Relaxed structures from a DFT study of interstitial H next to interstitial O in HfO2 (P21/c)

They can include metastable forms and reference structures, such as a clean host or a free molecule. Learned potentials proposed many of the starting structures, and made any amorphous part.

A periodic cell (HHf48O97, charge +2, net moment 1 μB), relaxed in HSE06:
146
Lattice="-4.2463 10.3485 -5.2284 4.2463 10.3485 5.2284 11.134 -5.1742 -5.2284" pbc="T T T"
Hf 7.646 7.694 -8.837
O 6.178 6.444 -7.944
O 6.692 3.929 -7.742
O 6.646 9.105 -7.698
O 8.537 1.733 -7.075
O 8.534 6.872 -7.095
O 3.377 6.876 -7.045
Hf 5.118 2.796 -6.765
Hf 0.065 7.863 -6.809
Hf 5.076 7.959 -6.72
Hf 7.323 0.235 -6.339
Hf 2.237 5.345 -6.317
Hf 7.344 5.394 -6.315
Hf 2.252 10.564 -6.342
Hf 7.33 10.573 -6.286
O -1.143 9.592 -6.111
O 9.029 -0.846 -6.033
O 3.934 4.267 -6.009
O 9.06 4.298 -6.039
O 9.029 9.45 -5.98
O 3.928 9.463 -6.011
O 5.757 1.334 -5.354
O 0.665 6.455 -5.354
O 0.656 11.601 -5.364
O 10.935 -3.805 -5.319
O 10.881 1.361 -5.347
O 5.761 6.495 -5.332
O 10.897 6.521 -5.338
O 5.761 11.68 -5.334
O 10.902 11.702 -5.34
O 6.254 3.845 -5.111
O 1.124 8.945 -5.134
O 6.237 9.015 -5.102
O 8.064 0.911 -4.456
O 8.097 6.072 -4.455
O 2.977 6.015 -4.435
O -2.067 11.228 -4.402
O 2.943 11.205 -4.423
O 8.09 11.244 -4.435
Hf 9.748 -0.164 -4.14
Hf 4.686 4.936 -4.125
Hf 9.796 4.965 -4.144
Hf -0.243 10.062 -4.064
Hf 4.674 10.129 -4.125
Hf 9.793 10.135 -4.128
Hf 9.788 15.307 -4.127
Hf 6.889 2.386 -3.699
Hf 12.014 2.38 -3.712
Hf 1.82 7.484 -3.7
Hf 6.9 7.544 -3.696
Hf 12.02 7.557 -3.696
Hf 1.794 12.728 -3.697
Hf 6.895 12.721 -3.7
Hf 12.04 12.732 -3.714
O -1.611 8.703 -3.475
O 8.616 -1.702 -3.408
O 3.469 3.45 -3.379
O 8.605 3.483 -3.404
O 3.497 8.618 -3.414
O 8.607 8.646 -3.397
O 3.493 13.808 -3.412
O 8.612 13.825 -3.412
O -1.741 13.97 -3.282
O 5.326 1.244 -2.732
O 10.451 1.263 -2.726
O 0.207 6.427 -2.735
O 5.335 6.414 -2.722
O 10.462 6.43 -2.729
O 0.207 11.592 -2.732
O 5.326 11.604 -2.723
O 10.468 11.62 -2.739
O 5.324 16.777 -2.74
O 5.816 -1.265 -2.508
O 0.683 3.896 -2.483
O 5.785 3.895 -2.479
O 10.937 3.92 -2.504
O 0.731 9.073 -2.491
O 5.802 9.084 -2.496
O 10.926 9.099 -2.506
O 0.657 14.258 -2.501
O 5.805 14.265 -2.509
O 2.559 1.528 -1.902
O 7.66 1.699 -1.83
O 12.767 1.697 -1.823
O 2.534 6.858 -1.826
O 7.651 6.862 -1.819
O 12.772 6.895 -1.813
O 7.654 12.048 -1.834
O 2.514 12.067 -1.81
O 2.519 17.279 -1.788
Hf 4.213 2.788 -1.51
Hf 9.369 2.807 -1.533
Hf -0.929 2.851 -1.52
Hf -0.893 7.98 -1.529
Hf 4.243 7.964 -1.529
Hf 9.36 7.968 -1.531
Hf 4.234 13.144 -1.526
Hf -0.898 13.171 -1.494
H 3.47 -0.005 -1.386
Hf 1.324 5.395 -1.081
Hf 6.462 5.38 -1.087
Hf 11.593 5.389 -1.095
Hf 1.342 10.577 -1.062
Hf 6.467 10.559 -1.096
Hf 1.337 15.74 -1.082
O 3.032 4.293 -0.788
O 8.166 4.278 -0.787
O 13.339 4.313 -0.802
O 3.044 9.462 -0.803
O 8.171 9.454 -0.798
O 3.05 14.652 -0.803
O 4.894 6.491 -0.111
O 10.025 6.5 -0.114
O 4.884 11.667 -0.112
O 5.339 3.811 0.12
O 10.502 3.844 0.103
O 0.174 3.909 0.137
O 0.236 9.033 0.107
O 5.364 9.004 0.113
O 10.5 9.022 0.1
O 0.238 14.213 0.116
O 5.366 14.17 0.111
O 0.287 19.411 0.1
O 2.457 2.121 0.337
O 7.207 6.045 0.806
O 2.083 6.081 0.777
O 12.345 6.058 0.792
O 2.078 11.235 0.796
O 7.216 11.233 0.763
O 2.092 16.416 0.791
Hf 8.926 4.946 1.069
Hf 3.797 4.99 1.083
Hf 3.773 10.119 1.053
Hf 8.931 10.133 1.059
Hf 3.795 15.302 1.083
Hf 6.04 7.547 1.516
Hf 11.164 7.555 1.506
Hf 6.018 12.704 1.504
O 2.6 8.633 1.813
O 7.745 8.646 1.828
O 2.6 13.828 1.824
O 4.468 6.439 2.5
O 4.407 11.606 2.502
O 4.901 9.098 2.707
Hf 3.323 7.948 3.688
Hf 5.38 10.554 4.044

A periodic cell (HHf48O97, charge +1), relaxed in HSE06:
146
Lattice="-4.2463 10.3485 -5.2284 4.2463 10.3485 5.2284 11.134 -5.1742 -5.2284" pbc="T T T"
Hf 7.727 7.644 -8.885
O 6.208 6.444 -7.909
O 6.679 3.907 -7.73
O 6.688 9.106 -7.725
O 8.504 1.742 -7.017
O 3.386 6.887 -7.037
Hf 5.094 2.79 -6.769
O 8.361 7.165 -6.733
Hf -0.018 7.993 -6.744
Hf 5.09 7.965 -6.742
Hf 7.329 0.218 -6.319
Hf 7.273 5.319 -6.27
Hf 2.203 5.387 -6.315
Hf 2.226 10.562 -6.322
Hf 7.341 10.602 -6.307
H 8.057 7.919 -6.204
O 9.072 4.383 -6.097
O 9.055 -0.866 -6.035
O 3.929 4.296 -6.022
O -1.232 9.476 -5.982
O 3.941 9.473 -6.019
O 9.069 9.483 -6.013
O 0.686 11.666 -5.352
O 10.95 -3.852 -5.321
O 5.765 1.342 -5.344
O 10.891 1.332 -5.343
O 0.637 6.509 -5.338
O 5.743 6.502 -5.313
O 10.895 6.525 -5.343
O 5.772 11.685 -5.344
O 10.901 11.686 -5.339
O 6.249 3.854 -5.123
O 1.115 9.019 -5.105
O 6.278 8.999 -5.124
O -1.934 11.606 -4.747
O 8.066 0.867 -4.427
O 2.946 6.047 -4.425
O 8.04 5.998 -4.382
O 2.978 11.217 -4.427
O 8.086 11.233 -4.428
Hf 9.776 -0.193 -4.144
Hf 4.652 4.962 -4.13
Hf 9.794 4.972 -4.142
Hf -0.434 10.116 -4.127
Hf 4.684 10.124 -4.139
Hf 9.796 10.138 -4.131
Hf 9.825 15.316 -4.138
Hf 6.896 2.37 -3.697
Hf 12.02 2.381 -3.708
Hf 1.772 7.542 -3.697
Hf 6.884 7.531 -3.663
Hf 12.036 7.545 -3.686
Hf 1.801 12.713 -3.721
Hf 6.897 12.732 -3.703
Hf 12.044 12.722 -3.706
O -2.415 10.927 -3.552
O -1.543 8.506 -3.463
O 8.624 -1.713 -3.407
O 8.631 3.445 -3.443
O 3.479 3.469 -3.404
O 3.494 8.628 -3.414
O 8.618 8.619 -3.422
O 3.502 13.807 -3.422
O 8.619 13.819 -3.421
O -1.651 13.827 -3.324
O 5.333 1.252 -2.735
O 10.455 1.26 -2.727
O 0.211 6.419 -2.714
O 5.315 6.417 -2.704
O 10.458 6.426 -2.728
O 0.198 11.636 -2.727
O 5.33 11.6 -2.732
O 10.457 11.601 -2.728
O 5.322 16.784 -2.726
O 5.804 -1.257 -2.495
O 0.68 3.905 -2.491
O 5.8 3.907 -2.501
O 10.934 3.922 -2.503
O 0.688 9.113 -2.502
O 5.804 9.082 -2.504
O 10.932 9.09 -2.504
O 0.715 14.29 -2.503
O 5.808 14.268 -2.503
O 2.541 1.66 -1.883
O 7.65 1.712 -1.823
O 12.769 1.724 -1.815
O 2.518 6.876 -1.81
O 7.635 6.888 -1.792
O 12.778 6.883 -1.812
O 2.51 12.067 -1.816
O 7.641 12.055 -1.83
O 2.517 17.254 -1.811
Hf -0.896 2.806 -1.522
Hf 4.232 2.786 -1.532
Hf 9.361 2.809 -1.535
Hf -0.897 7.972 -1.535
Hf 4.23 7.967 -1.525
Hf 9.36 7.971 -1.526
Hf 4.234 13.15 -1.531
Hf -0.753 13.206 -1.505
Hf 1.299 0.202 -1.172
Hf 1.333 5.387 -1.085
Hf 6.453 5.377 -1.077
Hf 11.596 5.383 -1.08
Hf 1.336 10.564 -1.085
Hf 6.458 10.559 -1.094
Hf 1.36 15.766 -1.08
O 3.028 4.259 -0.771
O 8.177 4.299 -0.805
O 13.324 4.308 -0.796
O 3.042 9.47 -0.805
O 8.178 9.47 -0.805
O 3.06 14.653 -0.801
O 4.878 6.494 -0.104
O 10.025 6.505 -0.111
O 4.883 11.676 -0.121
O 0.218 3.846 0.123
O 5.357 3.837 0.116
O 10.496 3.849 0.109
O 0.221 9.022 0.106
O 5.362 9.01 0.102
O 10.49 9.019 0.114
O 0.259 14.202 0.107
O 5.366 14.193 0.111
O 0.264 19.373 0.102
O 2.069 6.044 0.803
O 7.203 6.046 0.805
O 12.351 6.059 0.801
O 2.07 11.221 0.798
O 7.209 11.234 0.769
O 2.065 16.367 0.816
Hf 3.784 4.959 1.088
Hf 8.925 4.965 1.085
Hf 3.783 10.126 1.067
Hf 8.916 10.136 1.082
Hf 3.799 15.305 1.092
Hf 6.021 7.543 1.519
Hf 11.146 7.546 1.527
Hf 6.021 12.717 1.509
O 2.604 8.635 1.81
O 7.722 8.66 1.832
O 2.618 13.803 1.822
O 4.449 6.435 2.501
O 4.439 11.598 2.491
O 4.918 9.088 2.7
Hf 3.353 7.971 3.699

A periodic cell (HHf48O97, charge -1), relaxed in HSE06:
146
Lattice="-4.2463 10.3485 -5.2284 4.2463 10.3485 5.2284 11.134 -5.1742 -5.2284" pbc="T T T"
Hf 7.8 7.464 -9.009
O 6.243 6.47 -7.951
O 6.691 3.951 -7.715
O 6.744 9.053 -7.673
O 8.81 6.405 -7.505
O 8.532 1.704 -7.048
O 3.394 6.879 -7.047
Hf -0.034 7.964 -6.755
Hf 5.134 2.821 -6.748
Hf 5.101 7.975 -6.731
Hf 7.348 0.213 -6.317
Hf 2.214 5.388 -6.305
Hf 7.434 5.455 -6.264
Hf 2.195 10.56 -6.305
Hf 7.351 10.619 -6.318
H 7.694 8.159 -6.207
O 9.151 9.636 -6.112
O 9.057 -0.891 -6.02
O 3.912 4.286 -6.023
O -1.223 9.426 -6.033
O 3.89 9.454 -6.014
O 9.053 4.248 -5.946
O 8.056 7.486 -5.629
O 10.897 -3.865 -5.373
O 5.779 1.316 -5.35
O 0.641 11.689 -5.357
O 10.893 1.317 -5.342
O 0.632 6.508 -5.342
O 5.705 6.478 -5.341
O 10.862 6.463 -5.335
O 5.766 11.698 -5.332
O 10.909 11.707 -5.341
O 6.231 3.81 -5.121
O 1.082 9.031 -5.091
O 6.184 9.069 -5.101
O -2.078 11.335 -4.689
O 8.086 0.841 -4.426
O 2.948 6.056 -4.43
O 2.952 11.236 -4.433
O 8.087 11.242 -4.432
Hf 4.7 4.974 -4.15
Hf 9.812 10.154 -4.153
Hf 9.811 -0.234 -4.136
Hf 9.787 4.911 -4.078
O 7.943 5.732 -4.15
Hf 4.661 10.131 -4.129
Hf -0.494 10.163 -4.14
Hf 9.814 15.313 -4.123
Hf 6.976 7.533 -3.75
Hf 6.908 2.358 -3.708
Hf 12.031 2.373 -3.706
Hf 1.761 7.549 -3.695
Hf 12.01 7.54 -3.705
Hf 1.771 12.726 -3.7
Hf 6.904 12.732 -3.69
Hf 12.028 12.739 -3.698
O 8.629 -1.709 -3.391
O 8.689 3.315 -3.416
O 3.484 3.489 -3.415
O 3.469 8.644 -3.401
O -1.657 8.674 -3.391
O 8.637 8.687 -3.374
O -1.693 13.809 -3.383
O 3.487 13.827 -3.41
O 8.622 13.827 -3.407
O 5.331 1.249 -2.74
O 10.473 1.224 -2.72
O 0.193 6.428 -2.728
O 5.33 6.432 -2.724
O 10.45 6.432 -2.715
O 0.261 11.601 -2.739
O 5.334 11.611 -2.732
O 10.463 11.618 -2.736
O 5.328 16.774 -2.731
O 5.79 -1.268 -2.489
O 0.675 3.915 -2.507
O 5.812 3.906 -2.499
O 10.932 3.916 -2.478
O 0.664 9.085 -2.48
O 5.805 9.091 -2.509
O 10.952 9.095 -2.486
O 0.629 14.229 -2.48
O 5.806 14.268 -2.498
O 2.553 1.675 -1.92
O 7.629 1.7 -1.798
O 12.75 1.779 -1.805
O 2.518 6.869 -1.815
O 7.64 6.933 -1.786
O 12.775 6.874 -1.824
O 2.539 12.049 -1.817
O 7.657 12.059 -1.824
O 2.509 17.195 -1.837
Hf -0.898 2.802 -1.543
Hf 4.232 2.803 -1.544
Hf 9.347 2.784 -1.511
Hf -0.892 7.979 -1.51
Hf 4.25 7.964 -1.541
Hf 9.366 7.989 -1.513
Hf -1.016 13.06 -1.531
Hf 4.229 13.154 -1.531
Hf 1.343 0.215 -1.164
Hf 1.332 5.382 -1.087
Hf 6.467 5.406 -1.112
Hf 11.593 5.39 -1.072
Hf 1.33 10.563 -1.092
Hf 6.469 10.561 -1.107
Hf 1.298 15.709 -1.09
O 3.023 4.256 -0.773
O 8.188 4.307 -0.82
O 13.312 4.305 -0.784
O 3.048 9.464 -0.806
O 8.185 9.481 -0.79
O 3.027 14.636 -0.793
O 4.882 6.494 -0.113
O 10.027 6.508 -0.102
O 4.897 11.678 -0.132
O 0.229 3.83 0.104
O 5.359 3.852 0.12
O 10.497 3.856 0.128
O 0.256 8.999 0.126
O 5.368 9.01 0.099
O 10.494 9.014 0.128
O 0.221 14.17 0.135
O 5.348 14.202 0.104
O 0.249 19.386 0.112
O 2.074 6.044 0.805
O 7.209 6.049 0.781
O 12.348 6.067 0.804
O 2.077 11.235 0.785
O 7.213 11.233 0.767
O 2.071 16.409 0.793
Hf 3.778 4.928 1.11
Hf 8.922 4.964 1.085
Hf 3.79 10.128 1.059
Hf 8.915 10.13 1.087
Hf 3.777 15.311 1.082
Hf 6.012 7.525 1.516
Hf 11.147 7.547 1.538
Hf 6.033 12.726 1.496
O 2.606 8.647 1.811
O 7.721 8.635 1.812
O 2.597 13.815 1.817
O 4.435 6.413 2.498
O 4.449 11.604 2.468
O 4.919 9.07 2.697
Hf 3.357 7.99 3.702

A periodic cell (HHf48O97, charge +2, net moment 1 μB), relaxed in DD-r2SCAN (22% exact exchange):
146
Lattice="-4.2408 10.328 -5.2028 4.2408 10.328 5.2028 11.0645 -5.164 -5.2028" pbc="T T T"
Hf 7.582 7.68 -8.794
O 6.119 6.43 -7.9
O 6.641 3.925 -7.707
O 6.594 9.091 -7.662
O 8.461 1.749 -7.023
O 3.323 6.886 -6.991
O 8.459 6.871 -7.043
Hf 0.041 7.848 -6.772
Hf 5.073 2.788 -6.731
Hf 5.032 7.942 -6.685
Hf 7.267 0.232 -6.307
Hf 2.204 5.334 -6.287
Hf 7.286 5.379 -6.281
Hf 2.221 10.54 -6.311
Hf 7.272 10.549 -6.253
O -1.149 9.582 -6.093
O 8.983 -0.822 -6.021
O 3.912 4.284 -6
O 9.01 4.308 -6.022
O 8.978 9.45 -5.963
O 3.908 9.468 -6.001
O 10.863 -3.796 -5.286
O 5.707 1.335 -5.323
O 10.804 1.36 -5.314
O 0.638 6.448 -5.322
O 5.71 6.485 -5.3
O 10.82 6.51 -5.306
O 0.632 11.581 -5.336
O 5.709 11.66 -5.302
O 10.824 11.681 -5.308
O 6.213 3.836 -5.09
O 1.108 8.93 -5.114
O 6.197 8.995 -5.08
O 7.994 0.886 -4.413
O 2.932 5.984 -4.395
O 8.029 6.04 -4.412
O -2.072 11.209 -4.381
O 2.897 11.159 -4.379
O 8.021 11.201 -4.392
Hf 9.691 -0.161 -4.117
Hf 4.65 4.931 -4.105
Hf 9.737 4.958 -4.122
Hf 4.639 10.113 -4.103
Hf 9.733 10.119 -4.105
Hf 9.728 15.28 -4.105
Hf -0.254 10.047 -4.046
Hf 6.842 2.385 -3.68
Hf 11.942 2.379 -3.692
Hf 1.797 7.474 -3.682
Hf 6.853 7.533 -3.677
Hf 11.948 7.546 -3.677
Hf 1.772 12.706 -3.68
Hf 6.848 12.7 -3.681
Hf 11.967 12.711 -3.694
O -1.608 8.678 -3.471
O 8.578 -1.72 -3.41
O 3.454 3.428 -3.38
O 8.567 3.455 -3.404
O 3.484 8.579 -3.416
O 8.57 8.608 -3.396
O 3.48 13.758 -3.414
O 8.575 13.776 -3.416
O -1.733 13.927 -3.274
O 5.283 1.239 -2.714
O 10.385 1.26 -2.706
O 0.188 6.414 -2.716
O 5.293 6.4 -2.703
O 10.396 6.416 -2.709
O 0.188 11.571 -2.715
O 5.284 11.579 -2.704
O 10.402 11.596 -2.719
O 5.284 16.741 -2.721
O 5.783 -1.26 -2.5
O 0.679 3.89 -2.475
O 5.754 3.89 -2.47
O 10.882 3.915 -2.495
O 0.724 9.058 -2.484
O 5.77 9.069 -2.488
O 10.872 9.083 -2.497
O 0.654 14.233 -2.492
O 5.774 14.239 -2.501
O 2.531 1.538 -1.889
O 7.599 1.718 -1.8
O 12.685 1.715 -1.794
O 2.502 6.863 -1.801
O 7.591 6.87 -1.789
O 12.688 6.903 -1.784
O 7.594 12.048 -1.806
O 2.48 12.065 -1.782
O 2.485 17.267 -1.76
Hf -0.927 2.842 -1.511
Hf 4.189 2.781 -1.504
Hf 9.318 2.799 -1.523
Hf 4.218 7.945 -1.52
Hf 9.31 7.949 -1.522
Hf -0.892 7.962 -1.52
Hf -0.897 13.143 -1.485
Hf 4.209 13.116 -1.518
H 3.463 -0.002 -1.39
Hf 1.31 5.381 -1.075
Hf 6.424 5.367 -1.079
Hf 11.531 5.376 -1.089
Hf 6.429 10.536 -1.091
Hf 1.329 10.554 -1.057
Hf 1.325 15.707 -1.076
O 3.021 4.294 -0.796
O 8.137 4.292 -0.8
O 13.288 4.329 -0.816
O 3.039 9.464 -0.816
O 8.143 9.457 -0.813
O 3.046 14.645 -0.817
O 4.862 6.481 -0.105
O 9.968 6.489 -0.108
O 4.852 11.647 -0.106
O 5.317 3.803 0.116
O 10.457 3.835 0.098
O 0.18 3.899 0.134
O 0.241 9.012 0.102
O 5.343 8.986 0.108
O 10.455 9.002 0.096
O 5.344 14.143 0.105
O 0.244 14.183 0.112
O 0.291 19.371 0.098
O 2.449 2.118 0.32
O 7.157 6.013 0.824
O 12.27 6.025 0.808
O 2.061 6.052 0.79
O 2.054 11.192 0.811
O 7.169 11.192 0.773
O 2.07 16.366 0.805
Hf 3.757 10.103 1.049
Hf 8.886 4.94 1.065
Hf 3.78 4.982 1.081
Hf 8.891 10.117 1.052
Hf 3.779 15.276 1.08
Hf 6.01 7.536 1.509
Hf 11.11 7.544 1.499
Hf 5.989 12.682 1.494
O 2.605 8.597 1.788
O 7.722 8.612 1.803
O 2.607 13.78 1.798
O 4.445 6.425 2.494
O 4.384 11.582 2.495
O 4.891 9.082 2.689
Hf 3.319 7.931 3.672
Hf 5.367 10.531 4.024

A periodic cell (HHf48O97, charge +1), relaxed in DD-r2SCAN (22% exact exchange):
146
Lattice="-4.2408 10.328 -5.2028 4.2408 10.328 5.2028 11.0645 -5.164 -5.2028" pbc="T T T"
Hf 7.662 7.629 -8.84
O 6.15 6.432 -7.865
O 6.63 3.902 -7.695
O 6.638 9.093 -7.688
O 8.43 1.761 -6.964
O 3.335 6.896 -6.982
Hf 5.053 2.783 -6.733
O 8.293 7.163 -6.683
Hf 5.046 7.948 -6.706
Hf -0.034 7.974 -6.71
Hf 7.276 0.215 -6.287
Hf 2.174 5.374 -6.283
Hf 2.196 10.539 -6.29
Hf 7.286 10.58 -6.275
Hf 7.225 5.308 -6.244
H 7.98 7.907 -6.156
O 9.025 4.394 -6.082
O 9.01 -0.842 -6.022
O 3.908 4.31 -6.011
O -1.231 9.472 -5.966
O 3.922 9.479 -6.007
O 9.023 9.488 -5.998
O 10.879 -3.842 -5.287
O 5.716 1.342 -5.312
O 10.817 1.332 -5.31
O 0.613 6.499 -5.305
O 5.698 6.493 -5.282
O 10.821 6.515 -5.309
O 0.662 11.646 -5.321
O 5.723 11.665 -5.311
O 10.827 11.668 -5.305
O 6.211 3.844 -5.101
O 1.102 9.001 -5.084
O 6.242 8.979 -5.102
O -1.943 11.569 -4.709
O 8 0.845 -4.385
O 2.906 6.015 -4.384
O 2.937 11.175 -4.384
O 8.02 11.191 -4.385
O 7.977 5.968 -4.344
Hf 9.719 -0.189 -4.121
Hf 4.621 4.956 -4.109
Hf 9.737 4.966 -4.12
Hf -0.443 10.099 -4.105
Hf 4.652 10.108 -4.117
Hf 9.739 10.123 -4.108
Hf 9.767 15.289 -4.115
Hf 6.852 2.37 -3.679
Hf 11.95 2.381 -3.689
Hf 1.751 7.532 -3.678
Hf 11.966 7.535 -3.667
Hf 1.78 12.692 -3.702
Hf 6.851 12.711 -3.683
Hf 11.975 12.702 -3.686
Hf 6.84 7.519 -3.644
O -1.534 8.477 -3.459
O -2.423 10.894 -3.511
O 8.588 -1.73 -3.407
O 3.469 3.443 -3.406
O 8.595 3.42 -3.442
O 3.483 8.591 -3.414
O 8.581 8.581 -3.423
O 3.49 13.761 -3.421
O 8.582 13.772 -3.421
O -1.644 13.785 -3.316
O 5.294 1.249 -2.716
O 10.391 1.258 -2.707
O 0.196 6.406 -2.694
O 5.276 6.403 -2.685
O 10.395 6.413 -2.708
O 0.183 11.611 -2.709
O 5.29 11.576 -2.711
O 10.394 11.578 -2.708
O 5.282 16.749 -2.707
O 5.776 -1.252 -2.486
O 0.678 3.901 -2.482
O 5.772 3.903 -2.492
O 10.88 3.918 -2.494
O 0.685 9.097 -2.493
O 5.776 9.068 -2.495
O 10.878 9.075 -2.495
O 5.779 14.243 -2.494
O 0.709 14.263 -2.494
O 2.512 1.675 -1.858
O 7.593 1.731 -1.794
O 12.688 1.744 -1.785
O 2.488 6.882 -1.782
O 7.579 6.895 -1.764
O 12.697 6.892 -1.782
O 2.478 12.065 -1.787
O 7.584 12.054 -1.8
O 2.486 17.239 -1.784
Hf -0.893 2.798 -1.513
Hf 4.21 2.777 -1.523
Hf 9.313 2.802 -1.525
Hf 4.207 7.95 -1.515
Hf -0.894 7.955 -1.525
Hf 9.313 7.953 -1.517
Hf 4.21 13.122 -1.521
Hf -0.755 13.179 -1.495
Hf 1.29 0.199 -1.166
Hf 1.322 5.374 -1.077
Hf 6.418 5.364 -1.071
Hf 11.536 5.371 -1.073
Hf 1.324 10.542 -1.079
Hf 6.423 10.536 -1.088
Hf 1.349 15.732 -1.074
O 3.022 4.266 -0.78
O 8.15 4.313 -0.818
O 13.274 4.322 -0.809
O 3.04 9.473 -0.818
O 8.152 9.473 -0.819
O 3.058 14.646 -0.813
O 4.848 6.484 -0.098
O 9.97 6.495 -0.104
O 4.853 11.656 -0.114
O 0.225 3.836 0.12
O 5.337 3.828 0.112
O 10.452 3.84 0.105
O 0.227 9.003 0.102
O 5.343 8.991 0.098
O 10.447 9 0.11
O 0.266 14.173 0.104
O 5.347 14.164 0.107
O 0.273 19.337 0.1
O 2.048 6.014 0.819
O 7.156 6.015 0.82
O 12.279 6.028 0.818
O 2.048 11.179 0.814
O 7.162 11.192 0.784
O 2.044 16.317 0.832
Hf 3.77 4.952 1.087
Hf 8.886 4.96 1.082
Hf 3.769 10.111 1.064
Hf 8.879 10.12 1.078
Hf 3.786 15.279 1.089
Hf 5.995 7.531 1.512
Hf 11.096 7.536 1.521
Hf 5.996 12.697 1.502
O 2.612 8.599 1.784
O 7.704 8.624 1.807
O 2.626 13.756 1.797
O 4.428 6.42 2.496
O 4.418 11.574 2.485
O 4.909 9.072 2.683
Hf 3.35 7.954 3.683

A periodic cell (HHf48O97, charge -1), relaxed in DD-r2SCAN (22% exact exchange):
146
Lattice="-4.2408 10.328 -5.2028 4.2408 10.328 5.2028 11.0645 -5.164 -5.2028" pbc="T T T"
Hf 7.734 7.454 -8.963
O 6.186 6.458 -7.901
O 6.644 3.948 -7.678
O 6.698 9.037 -7.638
O 8.749 6.384 -7.471
O 8.458 1.72 -6.994
O 3.344 6.889 -6.991
Hf 5.092 2.815 -6.711
Hf -0.051 7.948 -6.717
Hf 5.059 7.96 -6.695
Hf 7.293 0.213 -6.282
Hf 2.184 5.378 -6.271
Hf 2.164 10.54 -6.27
Hf 7.297 10.594 -6.281
Hf 7.377 5.441 -6.231
H 7.645 8.14 -6.171
O 9.096 9.624 -6.088
O 9.01 -0.867 -6.003
O 3.891 4.301 -6.009
O -1.221 9.428 -6.017
O 3.869 9.46 -5.999
O 8.998 4.251 -5.916
O 8.011 7.471 -5.599
O 10.82 -3.853 -5.339
O 5.731 1.32 -5.314
O 10.819 1.319 -5.305
O 0.608 6.501 -5.307
O 5.662 6.475 -5.306
O 10.787 6.452 -5.3
O 0.617 11.673 -5.322
O 5.718 11.679 -5.296
O 10.834 11.688 -5.306
O 6.195 3.807 -5.097
O 1.067 9.017 -5.065
O 6.147 9.053 -5.077
O -2.089 11.31 -4.663
O 8.022 0.826 -4.382
O 2.91 6.03 -4.388
O 2.912 11.199 -4.39
O 8.024 11.203 -4.39
Hf 9.754 -0.228 -4.111
Hf 9.727 4.908 -4.051
Hf 4.667 4.971 -4.126
O 7.884 5.72 -4.11
Hf 4.629 10.118 -4.105
Hf 9.755 10.138 -4.127
Hf -0.505 10.155 -4.113
Hf 9.757 15.288 -4.099
Hf 6.865 2.362 -3.686
Hf 11.96 2.373 -3.683
Hf 1.74 7.542 -3.673
Hf 6.93 7.526 -3.724
Hf 11.94 7.53 -3.683
Hf 1.752 12.708 -3.678
Hf 6.861 12.712 -3.668
Hf 11.958 12.72 -3.676
O 8.592 -1.722 -3.388
O 8.65 3.297 -3.408
O 3.472 3.467 -3.415
O -1.651 8.65 -3.382
O 3.456 8.612 -3.398
O 8.596 8.658 -3.361
O -1.684 13.771 -3.373
O 3.476 13.783 -3.406
O 8.587 13.782 -3.405
O 5.293 1.249 -2.718
O 10.409 1.221 -2.695
O 0.178 6.417 -2.706
O 5.292 6.42 -2.703
O 10.387 6.421 -2.692
O 0.251 11.582 -2.716
O 5.296 11.588 -2.709
O 10.398 11.595 -2.713
O 5.289 16.741 -2.708
O 5.762 -1.26 -2.477
O 0.672 3.913 -2.497
O 5.782 3.903 -2.489
O 10.879 3.913 -2.466
O 0.659 9.072 -2.467
O 5.778 9.076 -2.499
O 10.899 9.082 -2.475
O 0.626 14.205 -2.469
O 5.779 14.245 -2.487
O 2.523 1.692 -1.897
O 7.574 1.721 -1.767
O 12.671 1.794 -1.775
O 2.489 6.876 -1.787
O 7.584 6.941 -1.755
O 12.695 6.882 -1.793
O 2.511 12.047 -1.786
O 7.602 12.057 -1.794
O 2.479 17.182 -1.808
Hf -0.896 2.797 -1.532
Hf 4.209 2.797 -1.534
Hf 9.3 2.778 -1.498
Hf 4.228 7.948 -1.53
Hf -0.891 7.964 -1.496
Hf 9.319 7.973 -1.499
Hf -1.015 13.029 -1.52
Hf 4.208 13.128 -1.519
Hf 1.331 0.215 -1.159
Hf 1.321 5.372 -1.078
Hf 6.433 5.393 -1.103
Hf 11.533 5.379 -1.064
Hf 1.32 10.542 -1.083
Hf 6.434 10.539 -1.098
Hf 1.287 15.677 -1.081
O 3.017 4.266 -0.78
O 8.162 4.321 -0.83
O 13.258 4.317 -0.793
O 3.045 9.465 -0.814
O 8.158 9.485 -0.797
O 3.024 14.629 -0.802
O 4.852 6.485 -0.104
O 9.973 6.5 -0.092
O 4.868 11.66 -0.123
O 0.235 3.823 0.102
O 5.341 3.847 0.118
O 10.454 3.848 0.126
O 0.262 8.983 0.126
O 5.35 8.993 0.097
O 10.451 8.998 0.127
O 0.226 14.141 0.132
O 5.329 14.176 0.102
O 0.257 19.349 0.11
O 2.053 6.018 0.821
O 7.164 6.019 0.797
O 12.278 6.038 0.822
O 2.058 11.196 0.802
O 7.167 11.194 0.783
O 2.051 16.363 0.809
Hf 3.765 4.924 1.109
Hf 8.885 4.96 1.084
Hf 3.777 10.113 1.057
Hf 8.878 10.117 1.087
Hf 3.764 15.287 1.081
Hf 5.987 7.515 1.511
Hf 11.097 7.538 1.535
Hf 6.007 12.707 1.49
O 2.612 8.613 1.79
O 7.704 8.602 1.79
O 2.603 13.773 1.795
O 4.415 6.402 2.495
O 4.428 11.583 2.464
O 4.909 9.056 2.681
Hf 3.354 7.973 3.688
